Relaxed structures from a DFT study of interstitial H near the interface of pseudomorphic Si0.5Ge0.5 on Si(001)

They can include metastable forms and reference structures, such as a clean host or a free molecule. Learned potentials proposed many of the starting structures, and made any amorphous part.

A periodic cell (Ge120HSi360, charge -1), relaxed in HSE06:
481
Lattice="12.174 12.174 0 -12.174 12.174 0 0 0 33.1968" pbc="T T T"
Si -0.584 1.819 0.676
Ge -1.831 5.472 0.668
Ge 1.832 6.669 0.718
Si -6.712 7.969 0.688
Si 5.463 7.968 0.689
Ge -3.06 9.164 0.703
Ge 9.114 9.164 0.703
Ge 0.627 10.311 0.701
Si -7.908 11.574 0.727
Si 4.267 11.574 0.728
Ge -4.268 12.772 0.692
Ge 7.906 12.771 0.692
Si -0.584 13.993 0.675
Si -9.131 15.196 0.734
Si 3.043 15.196 0.733
Si -5.504 16.441 0.672
Si 6.67 16.442 0.671
Ge -1.832 17.645 0.668
Ge 1.832 18.843 0.717
Ge 0.626 22.485 0.701
Ge 0.023 0.021 2.113
Ge -1.179 3.629 2.1
Si 2.412 4.815 2.113
Ge -6.103 6.112 2.051
Ge 6.071 6.112 2.053
Ge -2.389 7.319 2.131
Si 1.227 8.496 2.126
Si -7.283 9.766 2.095
Si 4.892 9.765 2.097
Si -3.698 10.963 2.127
Si 8.476 10.963 2.127
Ge 0.024 12.195 2.112
Si -8.523 13.382 2.113
Si 3.651 13.382 2.112
Ge -4.928 14.628 2.11
Ge 7.246 14.629 2.108
Ge -1.179 15.802 2.1
Si 2.411 16.989 2.112
Ge -2.39 19.491 2.131
Si 1.226 20.67 2.125
Si 0.625 4.258 3.522
Ge 4.227 5.476 3.502
Ge -4.279 6.732 3.527
Si -0.538 7.879 3.52
Ge -9.119 9.152 3.508
Ge 3.056 9.151 3.51
Si -5.497 10.366 3.51
Si 6.679 10.365 3.512
Ge -1.858 11.557 3.509
Ge 10.314 11.556 3.51
Si -10.312 12.79 3.515
Si 1.863 12.79 3.515
Si -6.734 13.965 3.519
Si 5.441 13.965 3.518
Ge -3.05 15.217 3.524
Ge 9.124 15.217 3.523
Si 0.625 16.432 3.522
Ge 4.226 17.65 3.5
Ge -4.279 18.905 3.529
Si -0.539 20.052 3.519
Ge 1.221 2.428 4.945
Si 0.023 6.065 4.888
Si 3.645 7.307 4.902
Si -4.895 8.567 4.893
Si 7.28 8.566 4.896
Ge -1.182 9.701 4.907
Si -9.709 11.007 4.904
Si 2.466 11.008 4.904
Si -6.097 12.173 4.899
Si 6.077 12.174 4.898
Ge 1.221 14.602 4.945
Ge -7.315 15.793 4.946
Ge 4.858 15.793 4.944
Si 0.022 18.238 4.888
Si 3.643 19.481 4.9
Ge -1.185 21.872 4.906
Ge -3.681 4.875 4.966
Ge -2.452 13.386 4.993
Ge 9.719 13.386 4.994
Ge -3.681 17.048 4.968
Ge -1.782 5.478 6.347
Ge 1.842 6.661 6.315
Ge -6.704 7.905 6.29
Ge 5.471 7.904 6.293
Ge -3.059 9.093 6.32
Ge 0.645 10.422 6.336
Si -7.911 11.601 6.277
Si 4.265 11.601 6.276
Si -4.33 12.791 6.328
Si 7.842 12.791 6.329
Ge 1.841 18.836 6.314
Ge -3.058 21.263 6.325
Ge 0.641 22.593 6.332
Si -0.602 1.815 6.376
Si 3.033 3.057 6.369
Si -0.601 13.991 6.378
Si 3.033 15.231 6.368
Si -5.492 16.394 6.358
Si 6.682 16.393 6.355
Ge -1.781 17.652 6.35
Si -1.184 3.626 7.725
Ge 1.201 8.526 7.74
Ge -7.325 9.782 7.7
Ge 4.85 9.784 7.699
Ge -3.626 10.99 7.724
Ge 8.543 10.988 7.725
Ge -8.518 13.391 7.747
Ge 3.654 13.39 7.746
Si -4.912 14.587 7.715
Si 7.258 14.589 7.716
Si -1.187 15.8 7.728
Si 2.46 17.025 7.749
Ge 1.198 20.699 7.739
Si 0.002 0.036 7.782
Si 2.463 4.851 7.75
Si -2.462 7.281 7.752
Si 0.006 12.216 7.786
Ge -6.094 18.225 7.758
Ge 6.078 18.226 7.753
Si -2.461 19.451 7.761
Si -4.256 6.693 9.123
Si -1.792 11.549 9.142
Si 10.377 11.548 9.141
Si -6.687 14.044 9.145
Si 5.482 14.041 9.146
Ge -3.052 15.195 9.082
Ge 9.126 15.188 9.078
Si -4.255 18.867 9.132
Ge 0.627 4.238 9.158
Si 4.243 5.443 9.157
Ge -0.659 7.905 9.175
Ge -9.141 9.155 9.181
Ge 3.038 9.153 9.181
Ge -5.477 10.373 9.152
Ge 6.697 10.363 9.157
Si -10.362 12.79 9.155
Si 1.817 12.796 9.163
Ge 0.626 16.414 9.161
Si 4.241 17.617 9.153
Ge -0.653 20.077 9.183
Ge -3.658 4.871 10.518
Si -9.774 11.003 10.537
Si 2.4 11 10.536
Ge -2.437 13.357 10.549
Si -7.325 15.817 10.536
Si 4.831 15.815 10.537
Ge -3.68 17.041 10.531
Si 1.26 2.406 10.565
Si 0.025 6.082 10.553
Ge 3.677 7.272 10.584
Ge -4.861 8.499 10.563
Ge 7.297 8.489 10.579
Si -1.259 9.755 10.554
Ge -6.066 12.243 10.578
Ge 6.107 12.239 10.575
Ge 9.738 13.356 10.553
Si 1.265 14.591 10.575
Si 0.029 18.251 10.566
Ge 3.658 19.438 10.583
Si -1.267 21.928 10.555
Si 1.819 6.641 11.936
Ge 0.588 10.359 11.941
Si -9.119 15.214 11.928
Ge -1.814 17.671 11.947
Ge 0.581 22.54 11.934
Ge -0.575 1.815 11.975
Ge -1.801 5.483 11.95
Si 5.506 7.832 12.007
Si -6.683 7.884 11.969
Si -3.051 9.188 11.958
Si 9.118 9.182 11.96
Ge -7.961 11.613 11.955
Ge 4.215 11.603 11.951
Si -4.236 12.8 12.011
Si 7.935 12.793 12.011
Ge -0.572 13.982 11.973
Si 3.051 15.224 11.961
Ge -5.532 16.443 11.992
Ge 6.666 16.393 11.954
Si 1.818 18.811 11.969
Si 2.402 4.834 13.292
Ge 1.227 8.475 13.342
Ge -7.287 9.731 13.338
Ge 4.897 9.719 13.322
Ge 1.212 20.66 13.34
Ge -1.207 3.658 13.433
Ge -2.48 7.342 13.359
Si -3.614 10.984 13.356
Si 8.559 10.981 13.358
Si -0.018 12.152 13.387
Si 12.157 12.155 13.384
Si -8.525 13.446 13.355
Si 3.642 13.433 13.353
Si -4.839 14.611 13.363
Si 7.327 14.594 13.379
Ge -1.219 15.833 13.41
Si 2.433 17.023 13.364
Ge 6.058 18.251 13.413
Ge -2.507 19.512 13.374
Ge 5.887 6.024 13.533
Ge -10.348 12.79 14.742
Ge 1.821 12.797 14.747
Si 0.667 4.282 14.767
Si -4.262 6.66 14.79
Ge -0.634 7.949 14.804
Ge 3.077 9.095 14.789
Ge -5.436 10.374 14.772
Ge 6.733 10.376 14.77
Si -1.819 11.561 14.76
Si 10.356 11.56 14.756
Ge -6.673 14 14.772
Ge 5.476 14.003 14.777
Si -3.08 15.244 14.78
Si 9.094 15.235 14.774
Si 0.635 16.454 14.761
Si 4.213 17.625 14.795
Si -4.321 18.822 14.762
Ge -0.644 20.123 14.8
Ge 3.064 21.249 14.793
Si 3.896 5.346 15.026
H 2.598 4.915 15.946
Ge 1.229 2.465 16.193
Si -3.657 4.86 16.166
Ge 0.019 6.076 16.193
Si 3.665 7.316 16.238
Ge -4.852 8.489 16.193
Ge 7.33 8.487 16.184
Si -1.229 9.791 16.189
Ge -9.726 10.952 16.201
Ge 2.438 10.957 16.201
Si -6.088 12.174 16.196
Si 6.083 12.176 16.196
Ge -2.452 13.399 16.159
Ge 9.723 13.394 16.16
Ge 1.217 14.648 16.195
Si -7.267 15.8 16.218
Si 4.864 15.845 16.178
Si -3.656 17.056 16.158
Ge 0.013 18.251 16.195
Si 3.658 19.423 16.198
Si -1.227 21.965 16.189
Si -5.453 16.441 17.547
Si 6.693 16.444 17.536
Si -0.615 1.83 17.572
Si -1.849 5.461 17.554
Si 1.852 6.715 17.586
Si -6.715 7.89 17.568
Si 5.478 7.919 17.58
Si -3.015 9.142 17.574
Si 0.58 10.355 17.578
Si -7.883 11.572 17.583
Si 4.288 11.571 17.579
Si -4.285 12.777 17.568
Si 7.888 12.775 17.566
Si -0.623 14.011 17.579
Si -9.084 15.219 17.574
Si 3.078 15.233 17.575
Si -1.853 17.635 17.557
Si 1.85 18.873 17.586
Si -3.015 21.319 17.569
Si 0.584 22.532 17.572
Si -0.005 0.009 18.932
Si -1.225 3.652 18.926
Si 2.454 4.872 18.919
Si -2.424 7.3 18.918
Si 1.203 8.527 18.935
Si -7.303 9.729 18.922
Si 4.874 9.741 18.938
Si -3.657 10.958 18.927
Si 8.517 10.958 18.927
Si -0.007 12.185 18.93
Si -8.518 13.391 18.94
Si 3.664 13.398 18.929
Si -4.868 14.615 18.922
Si 7.299 14.617 18.91
Si -1.233 15.83 18.933
Si 2.447 17.045 18.939
Si -6.084 18.257 18.921
Si 6.091 18.253 18.925
Si -2.425 19.477 18.915
Si 1.214 20.703 18.924
Si 0.617 4.264 20.272
Si 4.267 5.478 20.289
Si -4.256 6.7 20.277
Si -0.611 7.911 20.293
Si -9.134 9.138 20.284
Si 3.035 9.142 20.285
Si -5.478 10.339 20.286
Si 6.698 10.348 20.294
Si -1.832 11.571 20.289
Si 10.342 11.57 20.287
Si -10.346 12.779 20.289
Si 1.828 12.789 20.281
Si -6.691 14.003 20.289
Si 5.485 14.009 20.288
Si -3.05 15.214 20.294
Si 9.124 15.219 20.281
Si 0.606 16.435 20.282
Si 4.27 17.652 20.296
Si -4.258 18.874 20.276
Si -0.605 20.079 20.284
Si 1.217 2.438 21.637
Si -3.651 4.873 21.64
Si 0.005 6.082 21.642
Si 3.654 7.311 21.638
Si -4.867 8.518 21.646
Si 7.308 8.519 21.646
Si -1.225 9.74 21.644
Si -9.743 10.957 21.65
Si 2.435 10.965 21.646
Si -6.083 12.173 21.641
Si 6.092 12.18 21.645
Si 9.734 13.395 21.645
Si 1.216 14.611 21.642
Si -7.3 15.828 21.649
Si -3.653 17.049 21.642
Si 0.004 18.259 21.647
Si 3.653 19.483 21.642
Si -1.22 21.911 21.639
Si -2.438 13.392 21.653
Si 4.874 15.828 21.653
Si -0.609 1.83 22.999
Si 3.042 3.046 22.999
Si -1.823 5.477 23
Si 1.83 6.698 22.999
Si -6.695 7.915 23.003
Si 5.478 7.915 23.001
Si -3.045 9.131 23.008
Si 0.605 10.351 23
Si -7.912 11.568 23
Si 4.262 11.572 23.002
Si -4.263 12.779 23.008
Si 7.914 12.784 23.008
Si -0.608 14.001 23.005
Si 3.042 15.22 23.003
Si -5.476 16.439 23.006
Si 6.701 16.439 23.007
Si -1.826 17.652 23.002
Si 1.829 18.871 23.003
Si -3.041 21.303 23.004
Si 0.604 22.52 23.003
Si -0.004 0.002 24.359
Si -1.217 3.654 24.362
Si 2.436 4.871 24.359
Si -6.086 6.089 24.364
Si 6.087 6.09 24.363
Si -2.433 7.303 24.362
Si 1.216 8.524 24.357
Si -7.304 9.742 24.36
Si 4.871 9.742 24.357
Si -3.654 10.955 24.368
Si 8.523 10.956 24.363
Si -0.002 12.175 24.364
Si -8.523 13.394 24.358
Si 3.653 13.395 24.362
Si -4.868 14.61 24.362
Si 7.308 14.611 24.365
Si -1.217 15.828 24.363
Si 2.436 17.045 24.363
Si -2.433 19.477 24.363
Si 1.214 20.696 24.362
Si -3.04 3.043 25.724
Si 0.609 4.267 25.719
Si 4.261 5.477 25.719
Si -4.258 6.695 25.723
Si -0.608 7.916 25.721
Si -9.132 9.133 25.716
Si 3.043 9.133 25.714
Si -5.481 10.347 25.723
Si 6.695 10.347 25.719
Si -1.827 11.566 25.724
Si 10.347 11.567 25.723
Si -10.349 12.787 25.716
Si 1.826 12.787 25.719
Si -6.697 14.001 25.717
Si 5.479 14.003 25.719
Si -3.042 15.215 25.723
Si 0.608 16.44 25.722
Si 4.262 17.651 25.722
Si -4.26 18.868 25.722
Si -0.61 20.088 25.725
Si 1.218 2.441 27.076
Si -3.651 4.867 27.083
Si 0 6.091 27.082
Si 3.649 7.305 27.073
Si -4.871 8.52 27.08
Si 7.303 8.521 27.079
Si -1.219 9.741 27.083
Si -9.74 10.961 27.072
Si 2.436 10.96 27.073
Si -6.09 12.175 27.076
Si 6.086 12.174 27.076
Si -2.434 13.391 27.085
Si 9.74 13.392 27.084
Si 1.219 14.614 27.079
Si -7.303 15.825 27.078
Si 4.872 15.826 27.081
Si -3.652 17.04 27.082
Si -0.001 18.264 27.085
Si 3.648 19.479 27.075
Si -1.22 21.915 27.083
Si -0.603 1.829 28.439
Si 3.045 3.047 28.437
Si -1.826 5.478 28.441
Si 1.827 6.702 28.44
Si -6.7 7.907 28.432
Si 5.474 7.907 28.431
Si -3.048 9.133 28.442
Si 9.125 9.133 28.442
Si 0.613 10.354 28.434
Si -7.916 11.567 28.434
Si 4.26 11.566 28.433
Si -4.267 12.783 28.438
Si 7.908 12.783 28.438
Si -0.604 14.002 28.44
Si 3.046 15.221 28.438
Si -5.478 16.429 28.441
Si 6.697 16.43 28.443
Si -1.828 17.651 28.442
Si 1.826 18.875 28.441
Si 0.612 22.528 28.434
Si -1.213 3.651 29.8
Si 2.44 4.875 29.797
Si 6.079 6.082 29.795
Si -2.444 7.303 29.798
Si 1.219 8.533 29.795
Si -7.307 9.735 29.783
Si 4.868 9.734 29.783
Si -3.656 10.962 29.8
Si 8.518 10.961 29.8
Si -12.161 12.179 29.797
Si 0.013 12.178 29.798
Si -8.525 13.393 29.794
Si 3.651 13.392 29.795
Si -4.876 14.602 29.805
Si 7.299 14.602 29.805
Si -1.214 15.825 29.801
Si 2.44 17.049 29.798
Si 6.079 18.256 29.796
Si -2.445 19.477 29.797
Si 1.218 20.707 29.795
Si -0.613 7.919 31.143
Si -5.492 10.349 31.149
Si 6.683 10.348 31.149
Si -1.818 11.574 31.146
Si 10.356 11.574 31.146
Si -0.614 20.093 31.143
Si 0.621 4.255 31.154
Si 4.26 5.48 31.169
Si -4.276 6.696 31.156
Si -9.125 9.134 31.154
Si 3.05 9.134 31.154
Si -10.337 12.781 31.169
Si 1.838 12.78 31.169
Si -6.71 14.002 31.165
Si 5.465 14.002 31.165
Si -3.044 15.21 31.155
Si 9.132 15.211 31.155
Si 0.621 16.428 31.154
Si 4.26 17.654 31.169
Si -4.277 18.869 31.156
Si 1.237 2.435 32.53
Si -3.69 4.854 32.5
Si 0.006 6.092 32.482
Si 3.669 7.319 32.519
Si -4.898 8.524 32.508
Si 7.276 8.523 32.509
Si -1.219 9.747 32.494
Si -9.7 10.958 32.526
Si 2.475 10.958 32.526
Si -6.12 12.164 32.511
Si 6.054 12.164 32.511
Si -2.407 13.395 32.516
Si 9.768 13.395 32.516
Si 1.237 14.609 32.529
Si -7.33 15.821 32.536
Si 4.844 15.821 32.535
Si -3.691 17.027 32.5
Si 0.005 18.265 32.482
Si 3.668 19.494 32.518
Si -1.22 21.921 32.493
